Relaxed point defects in ZnGeGa2N4 (Pmn21)

Each is one defect in a periodic cell, named by the atoms that it adds and removes. Nearby atoms may have rearranged, and its site needn't be the most stable one. Unless it was free, the lattice is the bulk crystal's, which may come from another functional.

One N vacancy (Ga16Ge8N31Zn8, charge +3), relaxed in r2SCAN:
63
Lattice="6.3952 5.4794 -5.1858 6.3952 -5.4794 -5.1858 -6.3952 5.4794 -5.1858" pbc="T T T"
N 6.393 4.6 -13.536
Ga 4.748 3.602 -12.957
Ga 8.002 3.637 -12.941
N 6.401 1.011 -11.096
N 8.08 3.646 -11.014
N 1.675 3.68 -11.033
N 4.706 3.65 -11.023
N 1.683 9.132 -11.017
N 3.224 0.842 -10.911
N 9.605 0.843 -10.934
N 3.202 6.325 -10.935
Ga 1.645 1.825 -10.814
Ga 4.818 1.83 -10.366
Ga 8.006 1.815 -10.378
Ge 3.203 4.546 -10.388
Ga 1.597 7.303 -10.375
Zn 6.404 4.523 -10.344
N 3.181 -1.006 -8.498
N 9.595 -0.993 -8.492
N 3.2 4.435 -8.512
N 4.905 1.841 -8.43
N 7.923 1.839 -8.436
N -1.462 1.856 -8.448
N -1.523 7.296 -8.442
N 1.513 7.305 -8.43
N 6.378 -0.829 -8.338
N -0.014 4.648 -8.347
N 6.39 4.621 -8.336
Ga 4.811 -1.832 -7.771
Ga 7.968 -1.78 -7.831
Zn 9.55 0.904 -7.776
Ge 6.429 0.951 -7.774
Ga -1.598 3.684 -7.755
Ga 4.81 3.652 -7.76
Ga 7.995 3.66 -7.774
Zn 3.202 6.411 -7.778
Ge -0.011 6.457 -7.776
Zn 3.479 0.743 -7.687
Ga 1.607 4.018 -7.651
Ge -0.295 0.749 -7.637
N 6.39 -4.487 -5.925
N -0.009 1.001 -5.869
N 6.398 1.009 -5.908
N 4.708 -1.826 -5.832
N -1.69 3.66 -5.825
N 1.686 3.657 -5.81
N 4.712 3.651 -5.828
N 3.191 0.843 -5.748
Ga 4.798 -3.651 -5.221
Ge 3.191 -0.957 -5.176
Zn 6.377 -0.887 -5.202
Ga 1.619 1.822 -5.183
Ga 4.807 1.827 -5.195
Ga -1.64 1.852 -5.165
Ge -3.212 4.529 -5.185
Zn -0.03 4.604 -5.168
Ge 3.23 4.553 -5.169
Zn 6.402 4.566 -5.211
N 3.203 -1.017 -3.31
N -1.524 1.829 -3.241
N 1.505 1.834 -3.228
Ge -0.024 0.918 -2.636
Zn 3.214 0.872 -2.642

One N vacancy (Ga16Ge8N31Zn8, charge -3), loosely relaxed in r2SCAN:
63
Lattice="6.3952 5.4794 -5.1858 6.3952 -5.4794 -5.1858 -6.3952 5.4794 -5.1858" pbc="T T T"
N 6.313 4.466 -13.541
Ga 4.767 3.581 -12.954
Ga 7.959 3.667 -12.974
Zn 3.275 6.372 -12.978
N 6.387 1.028 -11.09
N 1.694 3.717 -11.096
N 4.692 3.632 -11.015
N 8.09 3.64 -11.017
N 3.184 6.356 -10.954
N 1.683 9.13 -11.012
N 3.167 0.863 -10.944
N 9.602 0.864 -10.911
Ga 4.756 1.81 -10.366
Ga 7.998 1.817 -10.364
Zn 0.032 4.563 -10.353
Ge 3.193 4.568 -10.389
Zn 6.381 4.587 -10.395
Ga 1.6 7.304 -10.368
Ga 1.531 1.885 -10.181
N 9.605 -1.02 -8.504
N 3.158 -0.928 -8.485
N 3.296 4.607 -8.528
N -1.43 1.796 -8.415
N 4.884 1.827 -8.43
N 7.924 1.814 -8.415
N -1.525 7.221 -8.422
N 1.516 7.297 -8.423
N 6.368 -0.824 -8.344
N 0.085 4.574 -8.316
N 6.423 4.624 -8.349
Ge 0.27 0.852 -7.872
Ga 1.806 3.425 -7.859
Ga 4.767 -1.764 -7.773
Ga 7.979 -1.813 -7.817
Ge 6.386 0.947 -7.774
Zn 2.924 1.123 -7.764
Ga -1.53 3.613 -7.78
Ga 4.805 3.667 -7.803
Ga 8.003 3.651 -7.769
Ge 0.022 6.364 -7.777
Zn 3.216 6.423 -7.76
N 6.366 -4.484 -5.968
N -0.056 0.985 -5.871
N 6.388 1.02 -5.9
N 4.696 3.642 -5.851
N 4.714 -1.819 -5.827
N -1.705 3.676 -5.831
N 1.666 3.701 -5.799
N 3.192 0.837 -5.701
Ga 1.557 1.831 -5.25
Ga 4.835 -3.66 -5.162
Ge 3.201 -0.94 -5.17
Ga -1.611 1.832 -5.198
Ga 4.774 1.814 -5.183
Ge 3.19 4.545 -5.188
Ge -3.216 4.579 -5.179
Zn -0.007 4.589 -5.201
Zn 6.38 4.605 -5.18
N 3.224 -1.051 -3.296
N 1.498 1.837 -3.276
N -1.531 1.903 -3.252
Zn 3.15 0.879 -2.596
Ge -0.024 0.956 -2.629

One N vacancy (Ga16Ge8N31Zn8, charge +1), loosely relaxed in r2SCAN:
63
Lattice="6.3952 5.4794 -5.1858 6.3952 -5.4794 -5.1858 -6.3952 5.4794 -5.1858" pbc="T T T"
N 6.396 4.637 -13.524
Ga 4.816 3.642 -12.962
Ga 7.976 3.641 -12.962
N 6.396 0.994 -11.104
N 4.709 3.648 -11.019
N 8.083 3.649 -11.019
N 1.686 3.663 -11
N 1.69 9.13 -11.019
N 3.192 0.853 -10.926
N 9.601 0.853 -10.926
N 3.206 6.333 -10.936
Ga 1.601 1.822 -10.377
Ga 4.796 1.817 -10.383
Ga 7.996 1.817 -10.384
Ge 3.211 4.553 -10.376
Zn 6.396 4.58 -10.375
Ga 1.612 7.305 -10.37
N 3.183 -1.012 -8.496
N 9.609 -1.012 -8.496
N 3.198 4.486 -8.5
N -1.492 1.849 -8.427
N 1.493 1.849 -8.428
N 4.881 1.834 -8.432
N 7.911 1.834 -8.433
N -1.5 7.283 -8.428
N 1.503 7.284 -8.429
N 6.396 -0.838 -8.316
N 6.396 4.644 -8.338
Ga 4.794 -1.814 -7.784
Ga 7.998 -1.814 -7.783
Ge 0.001 0.934 -7.766
Zn 3.201 0.902 -7.785
Zn 9.59 0.902 -7.785
Ge 6.396 0.953 -7.785
Ga -1.653 3.641 -7.753
Ga 1.653 3.641 -7.754
Ga 4.809 3.659 -7.775
Ga 7.982 3.659 -7.776
Ge 0.002 6.329 -7.801
Zn 3.203 6.395 -7.78
N 6.396 -4.463 -5.905
N 0.001 1.012 -5.901
N 6.396 1.02 -5.901
N 4.711 -1.817 -5.815
N -1.677 3.667 -5.831
N 1.678 3.667 -5.831
N 4.707 3.651 -5.833
N 3.192 0.854 -5.749
Zn 6.396 -0.89 -5.331
Ga 4.796 -3.658 -5.191
Ge 3.186 -0.926 -5.191
Ga -1.597 1.823 -5.184
Ga 1.599 1.823 -5.183
Ga 4.785 1.826 -5.182
Ge -3.207 4.553 -5.184
Zn 0.001 4.593 -5.159
Ge 3.208 4.553 -5.184
Zn 6.396 4.584 -5.191
N 3.198 -0.993 -3.314
N -1.51 1.84 -3.24
N 1.512 1.84 -3.24
Ge 0.001 0.949 -2.592
Zn 3.195 0.915 -2.594

One N vacancy (Ga16Ge8N31Zn8, charge -1), loosely relaxed in r2SCAN:
63
Lattice="6.3952 5.4794 -5.1858 6.3952 -5.4794 -5.1858 -6.3952 5.4794 -5.1858" pbc="T T T"
N 6.393 4.552 -13.64
Ga 4.817 3.653 -12.994
Ga 7.972 3.657 -13
Zn 3.229 6.395 -12.972
N 6.395 1.02 -11.099
N 1.701 3.674 -11
N 4.746 3.683 -11.025
N 8.047 3.689 -11.032
N 1.719 9.121 -11.041
N 3.231 0.83 -10.92
N 9.556 0.833 -10.939
N 3.298 6.347 -10.915
Ga 1.608 1.812 -10.374
Ga 4.803 1.835 -10.37
Ga 7.988 1.837 -10.377
Zn 0 4.583 -10.364
Ge 3.221 4.559 -10.368
Zn 6.401 4.704 -10.393
Ga 1.651 7.3 -10.38
N 3.198 -1.011 -8.504
N 9.594 -1.008 -8.5
N -1.541 1.836 -8.504
N 1.495 1.815 -8.46
N 3.191 4.462 -8.499
N 4.879 1.829 -8.421
N 7.903 1.831 -8.429
N -1.517 7.289 -8.433
N 1.519 7.291 -8.437
N 6.398 -0.834 -8.333
N 0.001 4.629 -8.331
N 6.395 4.648 -8.332
Ga 4.796 -1.801 -7.77
Ga 8 -1.795 -7.752
Zn 3.152 0.913 -7.783
Ge 6.393 0.948 -7.773
Ga -1.592 3.621 -7.801
Ga 1.585 3.613 -7.786
Ga 4.794 3.664 -7.787
Ga 7.997 3.663 -7.791
Zn -3.182 6.366 -7.765
Ge 0.002 6.412 -7.789
Zn 3.191 6.367 -7.783
Ge -0.05 0.867 -7.73
N 6.393 -4.474 -5.893
N 6.399 1.022 -5.897
N 4.681 3.644 -5.851
N 4.695 -1.796 -5.834
N -1.644 3.605 -5.842
N 1.654 3.608 -5.829
N 3.108 0.873 -5.728
Ga 4.775 -3.657 -5.217
Ge 3.178 -0.915 -5.189
Ga 4.753 1.823 -5.191
Ge -3.16 4.512 -5.19
Ge 3.166 4.52 -5.188
Zn 0.004 4.588 -5.194
Zn 6.398 4.562 -5.243
Ga -1.374 1.773 -5.129
Ga 1.413 1.786 -5.081
N 3.199 -1.007 -3.318
N -1.529 1.841 -3.156
N 1.547 1.849 -3.12
Ge 0.006 0.958 -2.563

One N vacancy (Ga16Ge8N31Zn8, charge +2, atomic moments summing to 0.6 μB), loosely relaxed in r2SCAN:
63
Lattice="6.3952 5.4794 -5.1858 6.3952 -5.4794 -5.1858 -6.3952 5.4794 -5.1858" pbc="T T T"
N 6.409 4.636 -13.529
Ga 7.99 3.644 -12.952
Ga 4.787 3.658 -12.96
N 6.397 1.004 -11.093
N 8.076 3.645 -11.016
N 1.674 3.669 -11.016
N 4.706 3.652 -11.021
N 1.681 9.13 -11.022
N 3.208 0.845 -10.901
N 9.595 0.841 -10.935
N 3.197 6.321 -10.934
Ga 1.617 1.82 -10.654
Ga 4.814 1.831 -10.371
Ga 8.001 1.815 -10.375
Ge 3.204 4.545 -10.382
Zn 6.399 4.561 -10.373
Ga 1.598 7.301 -10.376
N 3.184 -1.006 -8.497
N 9.593 -1.002 -8.496
N 3.186 4.431 -8.506
N -1.485 1.843 -8.437
N 4.892 1.834 -8.429
N 7.919 1.833 -8.43
N -1.509 7.313 -8.426
N 1.514 7.303 -8.431
N 6.386 -0.839 -8.337
N -0.019 4.636 -8.345
N 6.387 4.627 -8.343
Ga 4.805 -1.833 -7.777
Ga 7.977 -1.8 -7.808
Ge 6.417 0.942 -7.774
Zn 9.584 0.897 -7.78
Ga -1.612 3.67 -7.77
Ga 4.808 3.654 -7.766
Ga 7.987 3.661 -7.78
Ge 0 6.438 -7.775
Zn 3.194 6.391 -7.781
Zn 3.384 0.79 -7.711
Ge -0.05 0.906 -7.743
Ga 1.583 3.84 -7.706
N 6.379 -4.483 -5.917
N 0.002 1.01 -5.89
N 6.394 1.009 -5.907
N 4.702 -1.828 -5.836
N 1.685 3.646 -5.818
N 4.71 3.65 -5.83
N -1.694 3.656 -5.831
N 3.19 0.847 -5.743
Ga 4.782 -3.653 -5.201
Ge 3.188 -0.951 -5.181
Zn 6.372 -0.889 -5.199
Ga -1.62 1.832 -5.19
Ga 1.606 1.819 -5.169
Ga 4.802 1.828 -5.183
Ge -3.21 4.525 -5.184
Ge 3.216 4.547 -5.178
Zn -0.02 4.588 -5.18
Zn 6.396 4.568 -5.193
N 3.193 -1.001 -3.311
N -1.524 1.824 -3.249
N 1.509 1.831 -3.224
Ge -0.016 0.927 -2.623
Zn 3.211 0.896 -2.618

One N vacancy (Ga16Ge8N31Zn8, charge -2, atomic moments summing to 0.7 μB), loosely relaxed in r2SCAN:
63
Lattice="6.3952 5.4794 -5.1858 6.3952 -5.4794 -5.1858 -6.3952 5.4794 -5.1858" pbc="T T T"
N 6.393 4.642 -13.552
Ga 4.824 3.689 -12.964
Ga 7.967 3.689 -12.969
Zn 3.222 6.395 -12.977
N 6.395 0.998 -11.082
N 1.692 3.661 -11.018
N 4.755 3.703 -11.004
N 8.062 3.68 -11.014
N 1.702 9.136 -11.016
N 3.245 0.828 -10.935
N 9.538 0.807 -10.946
N 3.15 6.319 -10.936
Ga 1.613 1.809 -10.406
Ga 7.988 1.84 -10.374
Ga 4.809 1.851 -10.372
Zn 0.002 4.577 -10.369
Ge 3.201 4.55 -10.368
Zn 6.429 4.871 -10.352
Ga 1.606 7.313 -10.364
N 3.198 -1.007 -8.503
N 9.592 -1.01 -8.499
N -1.564 1.85 -8.535
N 1.531 1.836 -8.506
N 3.192 4.47 -8.492
N 4.885 1.836 -8.426
N 7.901 1.837 -8.429
N -1.502 7.319 -8.414
N 1.503 7.319 -8.419
N 6.397 -0.831 -8.341
N 0 4.635 -8.327
N 6.392 4.626 -8.279
Ga 4.796 -1.811 -7.783
Ga 7.995 -1.809 -7.771
Zn 3.164 0.917 -7.787
Ge 6.394 0.95 -7.777
Ga -1.598 3.617 -7.792
Ga 1.59 3.61 -7.782
Ga 4.795 3.665 -7.771
Ga 7.993 3.667 -7.776
Zn -3.186 6.381 -7.781
Ge 0.001 6.417 -7.77
Zn 3.188 6.379 -7.79
Ge -0.031 1 -7.67
N 6.393 -4.473 -5.917
N 6.401 1.019 -5.903
N 4.712 -1.819 -5.845
N 3.26 0.838 -5.75
N 1.655 3.542 -5.824
N -1.662 3.571 -5.835
N 4.692 3.651 -5.827
Ga 4.769 -3.674 -5.241
Ge 3.204 -0.931 -5.19
Ga -1.481 1.648 -5.206
Ga 1.485 1.609 -5.17
Ga 4.798 1.83 -5.174
Ge -3.156 4.509 -5.188
Zn 0.002 4.538 -5.202
Ge 3.149 4.492 -5.186
Zn 6.393 4.6 -5.186
N 3.198 -1.001 -3.312
N -1.535 1.844 -3.186
N 1.54 1.849 -3.163
Ge 0.002 0.954 -2.599

One Zn vacancy (Ga16Ge8N32Zn7, charge -2), relaxed in r2SCAN:
63
Lattice="6.3952 5.4794 -5.1858 6.3952 -5.4794 -5.1858 -6.3952 5.4794 -5.1858" pbc="T T T"
N 6.397 4.636 -13.525
Ga 4.798 3.656 -12.962
Ga 7.997 3.656 -12.962
N 6.397 1.031 -11.089
N 1.77 3.599 -11.052
N 4.737 3.668 -11.017
N 8.057 3.668 -11.017
N 1.702 9.131 -11.012
N 3.203 0.836 -10.93
N 9.591 0.837 -10.93
N 3.204 6.32 -10.929
Ga 4.793 1.832 -10.383
Ga 8.001 1.832 -10.383
Ga 1.598 1.854 -10.383
Ge 3.178 4.524 -10.384
Zn 6.397 4.586 -10.367
Ga 1.583 7.269 -10.379
N 3.204 -1.01 -8.5
N 9.59 -1.011 -8.5
N 3.207 4.469 -8.502
N 6.397 -0.837 -8.358
N -1.512 1.824 -8.429
N 1.515 1.824 -8.429
N 4.881 1.829 -8.442
N 7.913 1.829 -8.443
N -1.509 7.311 -8.426
N 1.513 7.311 -8.426
N 6.397 4.629 -8.324
N 0.002 4.635 -8.249
Ge 0.002 0.943 -7.784
Zn 3.202 0.9 -7.785
Ge 6.397 0.941 -7.755
Zn 9.592 0.899 -7.785
Ga 4.796 3.647 -7.77
Ga 7.999 3.647 -7.77
Ga -1.565 3.679 -7.817
Ga 1.569 3.68 -7.818
Ge 0.002 6.39 -7.792
Zn 3.202 6.38 -7.784
Ga 4.819 -1.809 -7.739
Ga 7.975 -1.808 -7.739
N 6.397 1.142 -5.953
N 6.398 -4.481 -5.904
N 4.628 -1.881 -5.867
N 0.002 1.014 -5.909
N -1.688 3.64 -5.842
N 1.692 3.64 -5.842
N 4.697 3.652 -5.826
N 3.196 0.842 -5.744
Ga 4.801 -3.626 -5.197
Ge 3.221 -0.954 -5.199
Ga -1.606 1.823 -5.191
Ga 1.61 1.823 -5.19
Ga 4.817 1.789 -5.193
Ge -3.185 4.536 -5.186
Ge 3.189 4.537 -5.185
Zn 0.002 4.589 -5.212
Zn 6.397 4.567 -5.197
N 3.193 -1.01 -3.317
N -1.503 1.83 -3.247
N 1.507 1.83 -3.247
Ge 0.002 0.94 -2.589
Zn 3.197 0.9 -2.599

One Zn vacancy (Ga16Ge8N32Zn7, charge -1, atomic moments summing to 0.7 μB), relaxed in r2SCAN:
63
Lattice="6.3952 5.4794 -5.1858 6.3952 -5.4794 -5.1858 -6.3952 5.4794 -5.1858" pbc="T T T"
N 6.397 4.638 -13.521
Ga 4.799 3.655 -12.975
Ga 7.995 3.655 -12.975
N 6.397 1.031 -11.097
N 1.811 3.572 -11.074
N 4.717 3.661 -11.023
N 8.078 3.661 -11.022
N 1.7 9.134 -11.011
N 3.204 0.842 -10.931
N 9.591 0.842 -10.931
N 3.2 6.332 -10.929
Ga 1.596 1.817 -10.363
Ga 4.798 1.822 -10.379
Ga 7.997 1.822 -10.379
Ge 3.194 4.561 -10.358
Zn 6.397 4.587 -10.369
Ga 1.574 7.276 -10.378
N 3.202 -1.005 -8.5
N 9.592 -1.005 -8.499
N 3.204 4.469 -8.493
N 6.397 -0.831 -8.353
N -1.512 1.826 -8.422
N 1.514 1.826 -8.422
N 4.881 1.829 -8.442
N 7.912 1.83 -8.443
N -1.509 7.311 -8.426
N 1.513 7.311 -8.427
N 0.002 4.629 -8.273
N 6.397 4.63 -8.332
Ga 4.819 -1.808 -7.782
Ga 7.974 -1.807 -7.782
Ge 0.001 0.943 -7.777
Zn 3.204 0.905 -7.784
Zn 9.589 0.904 -7.784
Ga 4.799 3.645 -7.766
Ga 7.995 3.645 -7.767
Ga -1.562 3.68 -7.806
Ga 1.566 3.68 -7.806
Ge 0.002 6.385 -7.801
Zn 3.197 6.382 -7.784
Ge 6.397 0.951 -7.75
N 6.397 -4.479 -5.905
N 4.588 -1.908 -5.889
N 0.002 1.009 -5.903
N 6.397 1.118 -5.947
N -1.687 3.647 -5.836
N 1.691 3.647 -5.835
N 4.7 3.655 -5.825
N 3.2 0.853 -5.743
Ga 4.802 -3.662 -5.178
Ge 3.206 -0.919 -5.172
Ga -1.604 1.829 -5.19
Ga 1.609 1.829 -5.189
Ga 4.825 1.796 -5.191
Ge -3.189 4.538 -5.187
Ge 3.193 4.538 -5.187
Zn 0.002 4.594 -5.217
Zn 6.397 4.565 -5.194
N 3.195 -1.01 -3.307
N -1.505 1.829 -3.244
N 1.509 1.829 -3.244
Ge 0.002 0.937 -2.593
Zn 3.202 0.903 -2.598

One Ga vacancy (Ga15Ge8N32Zn8, charge -3), relaxed in r2SCAN:
63
Lattice="6.3952 5.4794 -5.1858 6.3952 -5.4794 -5.1858 -6.3952 5.4794 -5.1858" pbc="T T T"
N 6.396 4.629 -13.515
Ga 4.801 3.662 -12.962
Ga 7.993 3.663 -12.98
Zn 3.21 6.366 -12.956
N 6.414 1.03 -11.089
N 1.658 3.795 -11.067
N 3.32 0.773 -10.989
N 4.706 3.646 -11.019
N 8.087 3.65 -11.028
N 1.706 9.112 -11.017
N 9.574 0.856 -10.923
N 3.222 6.338 -10.92
Ga 4.74 1.8 -10.385
Ga 8.002 1.825 -10.367
Zn 0.023 4.538 -10.373
Ge 3.151 4.513 -10.397
Zn 6.383 4.569 -10.375
Ga 1.616 7.287 -10.382
Zn 0.042 10.116 -10.378
N 3.205 -1.029 -8.509
N 9.601 -1.013 -8.509
N 3.202 4.481 -8.504
N 6.385 -0.843 -8.354
N -1.514 1.823 -8.429
N 4.895 1.833 -8.428
N 7.909 1.822 -8.419
N 6.405 4.621 -8.351
N -1.51 7.315 -8.435
N 1.507 7.304 -8.431
N 1.53 1.825 -8.278
N -0.012 4.643 -8.328
Ga 4.804 -1.828 -7.785
Zn 3.171 0.91 -7.848
Ge 6.391 0.931 -7.774
Ge 0.041 0.961 -7.793
Ga -1.595 3.647 -7.773
Ga 1.595 3.618 -7.819
Ga 4.802 3.665 -7.783
Ga 7.988 3.658 -7.769
Ge -0.009 6.421 -7.771
Zn 3.209 6.376 -7.779
Ga 7.994 -1.841 -7.732
Zn -3.238 6.398 -7.732
N 6.288 -4.546 -5.937
N -0.014 0.972 -5.889
N 6.384 1.029 -5.905
N 4.7 -1.825 -5.838
N -1.663 3.607 -5.835
N 4.701 3.641 -5.837
N 1.685 3.674 -5.831
N 3.204 0.838 -5.741
Ga 4.843 -3.67 -5.2
Ge 3.201 -0.937 -5.186
Ga -1.588 1.803 -5.179
Ga 1.588 1.823 -5.221
Ga 4.783 1.823 -5.19
Ge 3.199 4.549 -5.191
Ge -3.173 4.571 -5.21
Zn -0.006 4.588 -5.204
N 3.194 -1.024 -3.319
N 1.495 1.829 -3.27
N -1.514 1.833 -3.249
Ge -0.002 0.938 -2.54

One Ga vacancy (Ga15Ge8N32Zn8, charge -2, atomic moments summing to 0.7 μB), loosely relaxed in r2SCAN:
63
Lattice="6.3952 5.4794 -5.1858 6.3952 -5.4794 -5.1858 -6.3952 5.4794 -5.1858" pbc="T T T"
N 6.395 4.634 -13.513
Ga 4.805 3.663 -12.964
Ga 7.989 3.665 -12.973
Zn 3.21 6.371 -12.963
N 6.409 1.02 -11.086
N 1.655 3.807 -11.074
N 3.335 0.766 -11.014
N 4.705 3.643 -11.018
N 8.085 3.649 -11.023
N 1.694 9.113 -11.018
N 9.586 0.854 -10.925
N 3.208 6.329 -10.925
Ga 4.759 1.81 -10.374
Ga 8.003 1.824 -10.367
Zn 0.007 4.544 -10.363
Ge 3.173 4.518 -10.378
Zn 6.386 4.572 -10.376
Ga 1.609 7.288 -10.376
Zn 0.038 10.107 -10.368
N 3.201 -1.025 -8.504
N 9.601 -1.011 -8.504
N 3.201 4.478 -8.498
N -1.511 1.824 -8.425
N 4.894 1.83 -8.425
N 7.909 1.823 -8.42
N -1.51 7.314 -8.432
N 1.507 7.306 -8.427
N 6.389 -0.846 -8.347
N 1.533 1.828 -8.302
N -0.009 4.641 -8.326
N 6.401 4.624 -8.348
Ga 4.802 -1.825 -7.783
Ga 7.995 -1.842 -7.76
Zn 3.17 0.913 -7.842
Ge 6.393 0.931 -7.775
Ge 0.046 0.965 -7.793
Ga -1.594 3.649 -7.775
Ga 1.594 3.617 -7.811
Ga 4.801 3.662 -7.779
Ga 7.987 3.657 -7.773
Ge -0.007 6.419 -7.771
Zn 3.205 6.377 -7.78
N 6.29 -4.548 -5.944
N -0.018 0.979 -5.89
N 6.389 1.015 -5.904
N 4.702 -1.825 -5.837
N -1.678 3.619 -5.832
N 4.71 3.646 -5.832
N 1.688 3.673 -5.828
N 3.206 0.839 -5.741
Ga 4.832 -3.658 -5.188
Ge 3.199 -0.936 -5.186
Ga -1.595 1.801 -5.181
Ga 1.591 1.822 -5.23
Ga 4.786 1.82 -5.188
Ge 3.2 4.546 -5.188
Ge -3.191 4.551 -5.196
Zn -0.003 4.581 -5.198
N 3.194 -1.023 -3.317
N 1.503 1.827 -3.271
N -1.514 1.833 -3.247
Ge 0.001 0.939 -2.568
Zn 3.163 0.914 -2.577

One Ge vacancy (Ga16Ge7N32Zn8, charge -4), relaxed in r2SCAN:
63
Lattice="6.3952 5.4794 -5.1858 6.3952 -5.4794 -5.1858 -6.3952 5.4794 -5.1858" pbc="T T T"
N 6.397 4.469 -13.583
Ga 4.859 3.693 -12.98
Ga 7.935 3.693 -12.98
Zn 3.287 6.382 -12.969
N 6.398 1.02 -11.087
N 4.684 3.624 -11.014
N 8.111 3.624 -11.014
N 1.68 3.678 -11.034
N 1.705 9.116 -11.037
N 3.196 0.826 -10.944
N 9.599 0.826 -10.945
N 3.19 6.325 -10.924
Ga 4.769 1.809 -10.366
Ga 8.026 1.809 -10.366
Ge 3.195 4.544 -10.36
Zn 0.002 4.578 -10.359
Zn 6.397 4.607 -10.441
Ga 1.614 7.306 -10.355
Ga 1.583 1.821 -10.302
Zn 0.002 10.1 -10.306
N 3.201 -1.025 -8.502
N 9.593 -1.025 -8.502
N -1.663 1.916 -8.48
N 1.667 1.916 -8.481
N 3.225 4.52 -8.492
N 4.894 1.814 -8.423
N 7.9 1.815 -8.424
N -1.534 7.27 -8.417
N 1.538 7.27 -8.417
N 6.397 -0.836 -8.337
N 0.002 4.646 -8.327
N 6.397 4.611 -8.315
Ga 4.793 -1.817 -7.777
Ga 8.001 -1.816 -7.777
Zn 3.111 0.902 -7.782
Ge 6.398 0.946 -7.775
Ga -1.588 3.603 -7.799
Ga 1.592 3.603 -7.8
Ga 4.793 3.651 -7.79
Ga 8.002 3.651 -7.79
Ge 0.002 6.423 -7.782
Zn 3.22 6.391 -7.776
N 6.397 -4.462 -5.937
N 6.397 1.022 -5.899
N 4.695 3.637 -5.851
N 4.719 -1.802 -5.848
N -1.68 3.664 -5.832
N 1.685 3.663 -5.832
N 3.209 0.845 -5.738
N 0.002 0.971 -5.725
Ge 3.204 -0.935 -5.173
Ga -1.545 1.796 -5.234
Ga 1.549 1.796 -5.233
Ga 4.785 1.827 -5.169
Ge -3.194 4.533 -5.186
Ge 3.198 4.533 -5.186
Zn 0.002 4.572 -5.201
Ga 4.817 -3.659 -5.115
N 3.174 -0.959 -3.305
N -1.523 1.855 -3.226
N 1.527 1.855 -3.226
Ge 0.002 0.947 -2.629
Zn 3.179 0.912 -2.59

One Ge vacancy (Ga16Ge7N32Zn8, charge -3, atomic moments summing to 0.7 μB), loosely relaxed in r2SCAN:
63
Lattice="6.3952 5.4794 -5.1858 6.3952 -5.4794 -5.1858 -6.3952 5.4794 -5.1858" pbc="T T T"
N 6.396 4.471 -13.59
Ga 4.846 3.688 -12.97
Ga 7.946 3.688 -12.97
Zn 3.286 6.377 -12.964
N 6.397 1.015 -11.083
N 4.688 3.626 -11.012
N 8.106 3.627 -11.013
N 1.682 3.674 -11.029
N 1.702 9.12 -11.032
N 3.195 0.83 -10.937
N 9.6 0.83 -10.937
N 3.192 6.327 -10.924
Ga 4.775 1.811 -10.368
Ga 8.02 1.811 -10.368
Ge 3.2 4.546 -10.364
Zn 0.002 4.582 -10.363
Zn 6.397 4.614 -10.44
Ga 1.614 7.307 -10.357
Ga 1.581 1.821 -10.34
Zn 0.002 10.095 -10.323
N 3.199 -1.019 -8.497
N 9.594 -1.02 -8.497
N -1.646 1.921 -8.491
N 1.651 1.923 -8.491
N 3.214 4.499 -8.492
N 4.883 1.813 -8.42
N 7.911 1.814 -8.421
N -1.531 7.278 -8.416
N 1.534 7.278 -8.416
N 6.397 -0.839 -8.331
N 6.397 4.61 -8.321
N 0.002 4.65 -8.328
Ga 4.793 -1.82 -7.777
Ga 8 -1.819 -7.777
Zn 3.112 0.897 -7.778
Ge 6.397 0.942 -7.771
Ga -1.579 3.627 -7.781
Ga 1.584 3.629 -7.782
Ga 4.797 3.653 -7.785
Ga 7.997 3.653 -7.785
Ge 0.002 6.428 -7.777
Zn 3.214 6.384 -7.777
N 6.398 -4.468 -5.939
N 6.397 1.022 -5.898
N 4.717 -1.806 -5.843
N 0.003 0.975 -5.758
N 4.698 3.64 -5.846
N -1.682 3.66 -5.826
N 1.686 3.661 -5.827
N 3.207 0.847 -5.738
Ga 4.819 -3.659 -5.155
Ge 3.2 -0.934 -5.178
Ga -1.542 1.792 -5.226
Ga 1.546 1.793 -5.226
Ga 4.785 1.827 -5.17
Ge -3.196 4.532 -5.182
Ge 3.2 4.532 -5.182
Zn 0.002 4.57 -5.192
N 3.187 -0.982 -3.306
N -1.526 1.847 -3.224
N 1.53 1.847 -3.223
Ge 0.002 0.943 -2.636
Zn 3.185 0.904 -2.591

One interstitial N atom (Ga16Ge8N33Zn8, charge +1, atomic moments summing to 1.5 μB), loosely relaxed in r2SCAN:
65
Lattice="6.3952 5.4794 -5.1858 6.3952 -5.4794 -5.1858 -6.3952 5.4794 -5.1858" pbc="T T T"
N 6.302 4.538 -13.545
Ga 4.724 3.585 -12.956
Ga 7.955 3.659 -12.973
N 6.365 1.02 -11.105
N 1.66 3.649 -11.053
N 3.184 0.833 -10.964
N 4.669 3.642 -11.019
N 8.06 3.651 -11.036
N 1.655 9.128 -11.03
N 9.564 0.848 -10.946
N 3.165 6.323 -10.949
Ga 1.555 1.782 -10.677
Ga 4.764 1.819 -10.377
Ga 7.971 1.822 -10.389
Ge 3.167 4.545 -10.385
Zn 6.369 4.555 -10.397
Ga 1.578 7.301 -10.375
N 1.156 1.561 -8.777
N 3.169 -1.014 -8.511
N 9.568 -1.011 -8.487
N -1.612 1.82 -8.455
N 3.229 4.568 -8.514
N 4.92 1.838 -8.444
N 7.893 1.834 -8.447
N 6.377 4.616 -8.381
N -1.553 7.272 -8.44
N 1.48 7.313 -8.433
N 6.362 -0.831 -8.338
N -0.004 4.633 -8.34
N 2.042 2.11 -8.034
Ga 4.789 -1.829 -7.792
Ga 7.948 -1.816 -7.831
Ge -0.26 0.785 -7.772
Ge 6.411 0.947 -7.778
Zn 9.513 0.893 -7.782
Ga -1.608 3.65 -7.782
Ga 4.784 3.664 -7.796
Ga 7.968 3.655 -7.791
Ge -0.035 6.432 -7.785
Zn 3.196 6.454 -7.789
Zn 3.457 0.761 -7.683
Ga 1.646 3.968 -7.653
N 6.315 -4.511 -6.003
N -0.034 1.008 -5.952
N 6.379 1.005 -5.907
N 4.666 3.637 -5.853
N 4.692 -1.832 -5.846
N -1.714 3.659 -5.847
N 1.651 3.715 -5.762
N 3.193 0.819 -5.71
Ga 4.758 -3.661 -5.226
Ge 3.177 -0.965 -5.177
Zn 6.379 -0.907 -5.2
Ga -1.646 1.833 -5.217
Ga 1.589 1.831 -5.24
Ga 4.781 1.82 -5.189
Ge -3.233 4.537 -5.202
Zn -0.06 4.61 -5.169
Ge 3.198 4.561 -5.159
Zn 6.356 4.558 -5.226
N 3.184 -1.035 -3.315
N 1.477 1.819 -3.278
N -1.535 1.851 -3.292
Ge -0.051 0.918 -2.676
Zn 3.168 0.863 -2.648
